Relaxed crystal structures

TiGeMoS4 (P3m1), relaxed in r2SCAN+rVV10:
{"group": "P3m1", "cell": {"a": 3.237, "c": 14.486}, "sites": [["Ti", "1a", 0, 0, 0], ["Ge", "1b", "1/3", "2/3", 0.2693], ["Mo", "1a", 0, 0, 0.5915], ["S", "1b", "1/3", "2/3", 0.1077], ["S", "1b", "1/3", "2/3", 0.8992], ["S", "1c", "2/3", "1/3", 0.4855], ["S", "1c", "2/3", "1/3", 0.6975]]}

TiGeMoS4 (Pbcm), relaxed in r2SCAN+rVV10:
{"group": "Pbcm", "cell": {"a": 6.589, "b": 5.683, "c": 13.513}, "sites": [["Ti", "4d", 0.1299, 0.2419, 0.25], ["Mo", "4d", 0.6228, 0.2506, 0.25], ["Ge", "4c", 0.1548, 0.25, 0], ["S", "8e", 0.1276, 0.5818, 0.1372], ["S", "8e", 0.6197, 0.5798, 0.1367]]}

TiGeMoS4 (P-1), relaxed in r2SCAN+rVV10:
{"group": "P-1", "cell": {"a": 6.697, "b": 11.93, "c": 7.041, "alpha": 90.67, "beta": 88.01, "gamma": 90.51}, "sites": [["Mo", "2i", 0.1513, 0.0917, 0.0055], ["Mo", "2i", 0.5963, 0.1, 0.0083], ["Ti", "2i", 0.3656, 0.3929, -0.0172], ["Ti", "2i", 0.8675, 0.3883, -0.0011], ["S", "2i", 0.1156, 0.2858, 0.1813], ["S", "2i", 0.6044, 0.2893, 0.1871], ["S", "2i", 0.3641, 0.0378, 0.25], ["S", "2i", 0.8646, 0.0521, 0.2206], ["S", "2i", 0.3671, 0.5417, 0.2285], ["S", "2i", 0.8804, 0.5386, 0.2213], ["S", "2i", 0.1171, 0.8006, 0.168], ["S", "2i", 0.627, 0.7942, 0.199], ["Ge", "2i", 0.6562, 0.147, 0.5936], ["Ge", "2i", 0.3437, 0.3616, 0.4009]]}

TiGeMoS4 (P3), relaxed in r2SCAN+rVV10:
{"group": "P3", "cell": {"a": 5.669, "c": 42.34}, "sites": [["Ti", "1a", 0, 0, -0.0011], ["Ti", "1b", "1/3", "2/3", 0], ["Ti", "1c", "2/3", "1/3", 0], ["S", "3d", 0.335, 0, 0.9656], ["S", "3d", 0.666, 0.0001, 0.0354], ["Ge", "1a", 0, 0, 0.0798], ["S", "3d", 0.3335, -0.0022, 0.1208], ["Ti", "1a", 0, 0, 0.1565], ["Ti", "1b", "1/3", "2/3", 0.1564], ["Ti", "1c", "2/3", "1/3", 0.1554], ["S", "3d", 0.6697, 0.0045, 0.1914], ["Ge", "1b", "1/3", "2/3", 0.2638], ["Ge", "3d", 0.9111, 0.6694, 0.2475], ["Ge", "1b", "1/3", "2/3", 0.3209], ["Ge", "3d", 0.9105, 0.6677, 0.338], ["S", "3d", 0.6706, 0.0039, 0.3934], ["Ti", "1a", 0, 0, 0.4296], ["Ti", "1b", "1/3", "2/3", 0.4288], ["Ti", "1c", "2/3", "1/3", 0.4296], ["S", "3d", 0.3333, -0.0017, 0.4631], ["S", "3d", 0.6667, 0, 0.5331], ["Mo", "3d", 0.3333, 0, 0.569], ["S", "3d", 0.6667, 0, 0.6051], ["S", "3d", 0.3333, 0, 0.6781], ["Mo", "3d", 0.6667, 0, 0.7141], ["S", "3d", 0.3333, 0, 0.7501], ["S", "3d", 0.6667, 0, 0.823], ["Mo", "3d", 0.3333, 0, 0.859], ["S", "3d", 0.6667, 0, 0.895]]}

TiGeMoS4 (P1), relaxed in r2SCAN+rVV10:
{"group": "P1", "cell": {"a": 5.679, "b": 5.664, "c": 43.363, "alpha": 90.68, "beta": 88.51, "gamma": 120.06}, "sites": [["Ge", "1a", 0.484, 0.272, 0.047], ["Ge", "1a", 0.3949, 0.6714, 0.0535], ["Ge", "1a", 0.9258, 0.4604, 0.0733], ["Ge", "1a", 0.7121, 0.9976, 0.095], ["Ge", "1a", 0.9238, 0.7493, 0.1149], ["Ge", "1a", 0.3843, 0.9953, 0.1348], ["Ge", "1a", 0.6297, 0.4578, 0.1562], ["Ge", "1a", 0.3699, 0.6664, 0.176], ["Ge", "1a", 0.8862, 0.274, 0.1826], ["S", "1a", -0.0107, 0.0317, -0.0027], ["S", "1a", 0.3296, 0.7039, -0.0028], ["S", "1a", 0.6545, 0.3681, -0.0034], ["S", "1a", 0.1462, 0.042, 0.2315], ["S", "1a", 0.474, 0.7078, 0.2316], ["S", "1a", 0.8132, 0.3704, 0.2326], ["Ti", "1a", 0.4624, 0.036, 0.2668], ["Ti", "1a", 0.1417, 0.3691, 0.2673], ["Ti", "1a", 0.8103, 0.7168, 0.266], ["S", "1a", 0.7954, 0.0381, 0.2997], ["S", "1a", 0.1273, 0.7039, 0.2998], ["S", "1a", 0.4702, 0.376, 0.2996], ["S", "1a", 0.1177, 0.0392, 0.3662], ["S", "1a", 0.4511, 0.7058, 0.3663], ["S", "1a", 0.7843, 0.3724, 0.3663], ["Ti", "1a", 0.444, 0.0387, 0.4], ["Ti", "1a", 0.1107, 0.372, 0.3999], ["Ti", "1a", 0.7773, 0.7054, 0.4], ["S", "1a", 0.7703, 0.0385, 0.4337], ["S", "1a", 0.1036, 0.7052, 0.4337], ["S", "1a", 0.4369, 0.3718, 0.4337], ["S", "1a", 0.4232, 0.0378, 0.505], ["S", "1a", 0.0899, 0.3711, 0.505], ["S", "1a", 0.7565, 0.7045, 0.505], ["Mo", "1a", 0.7492, 0.0374, 0.5401], ["Mo", "1a", 0.0826, 0.7041, 0.5401], ["Mo", "1a", 0.4159, 0.3708, 0.5401], ["S", "1a", 0.4089, 0.037, 0.5753], ["S", "1a", 0.0755, 0.3704, 0.5753], ["S", "1a", 0.7422, 0.7037, 0.5753], ["S", "1a", 0.7272, 0.0364, 0.6464], ["S", "1a", 0.0605, 0.703, 0.6464], ["S", "1a", 0.3939, 0.3697, 0.6464], ["Mo", "1a", 0.3868, 0.036, 0.6816], ["Mo", "1a", 0.0535, 0.3693, 0.6816], ["Mo", "1a", 0.7202, 0.7026, 0.6816], ["S", "1a", 0.7129, 0.0356, 0.7168], ["S", "1a", 0.0462, 0.7023, 0.7168], ["S", "1a", 0.3795, 0.3689, 0.7168], ["S", "1a", 0.3656, 0.0347, 0.788], ["S", "1a", 0.0322, 0.368, 0.788], ["S", "1a", 0.6989, 0.7013, 0.788], ["Mo", "1a", 0.6916, 0.0343, 0.8232], ["Mo", "1a", 0.0249, 0.7009, 0.8232], ["Mo", "1a", 0.3583, 0.3676, 0.8232], ["S", "1a", 0.3511, 0.0338, 0.8583], ["S", "1a", 0.0179, 0.3672, 0.8583], ["S", "1a", 0.6847, 0.7006, 0.8583], ["S", "1a", 0.6705, 0.0384, 0.9292], ["S", "1a", 0.0017, 0.696, 0.9293], ["S", "1a", 0.3368, 0.368, 0.929], ["Ti", "1a", 0.3213, 0.0304, 0.9621], ["Ti", "1a", 0.001, 0.3623, 0.9631], ["Ti", "1a", 0.6667, 0.7086, 0.9617]]}

TiGeMoS4 (P321), relaxed in r2SCAN+rVV10:
{"group": "P321", "cell": {"a": 6.551, "c": 29.587}, "sites": [["Ge", "1a", 0, 0, 0], ["Ge", "3e", 0.3604, 0, 0], ["Ge", "2d", "1/3", "2/3", 0.0494], ["Ge", "2d", "1/3", "2/3", 0.9508], ["S", "2c", 0, 0, 0.1405], ["S", "6g", 0.5024, -0.0014, 0.1415], ["Ti", "2d", "1/3", "2/3", 0.192], ["Ti", "6g", 0.8388, 0.667, 0.1907], ["S", "2d", "2/3", "1/3", 0.2399], ["S", "6g", 0.169, 0.3322, 0.2405], ["S", "2d", "1/3", "2/3", 0.345], ["S", "6g", 0.8332, 0.6666, 0.345], ["Mo", "2d", "2/3", "1/3", 0.3965], ["Mo", "6g", 0.1667, 0.3333, 0.3965], ["S", "2d", "1/3", "2/3", 0.448], ["S", "6g", 0.8333, 0.6667, 0.448]]}

TiGeMoS4 (P-1), relaxed in r2SCAN+rVV10:
{"group": "P-1", "cell": {"a": 5.686, "b": 9.868, "c": 14.657, "alpha": 102.87, "beta": 98.97, "gamma": 90.11}, "sites": [["Ti", "2i", 0.1646, 0.4991, 0.2906], ["Ti", "2i", 0.168, 0.8628, 0.2915], ["Ti", "2i", 0.3271, 0.3151, 0.7077], ["Ge", "2i", 0.0337, 0.3733, 0.975], ["Ge", "2i", 0.2583, 0.8093, 0.0078], ["Ge", "2i", 0.4626, 0.3876, 0.0217], ["Mo", "2i", 0.167, 0.1783, 0.2884], ["Mo", "2i", 0.3376, 0.6664, 0.7109], ["Mo", "2i", 0.3374, 0.9763, 0.7117], ["S", "2i", 0.0251, 0.3523, 0.8134], ["S", "2i", 0.0364, 0.0545, 0.3978], ["S", "2i", 0.0374, 0.3771, 0.397], ["S", "2i", 0.0503, 0.696, 0.8197], ["S", "2i", 0.0496, 0.0196, 0.8202], ["S", "2i", 0.0497, 0.713, 0.3906], ["S", "2i", 0.447, 0.1421, 0.1778], ["S", "2i", 0.4541, 0.1151, 0.6058], ["S", "2i", 0.4572, 0.4548, 0.6083], ["S", "2i", 0.464, 0.7848, 0.6005], ["S", "2i", 0.4579, 0.8164, 0.1821], ["S", "2i", 0.4679, 0.4734, 0.1846]]}
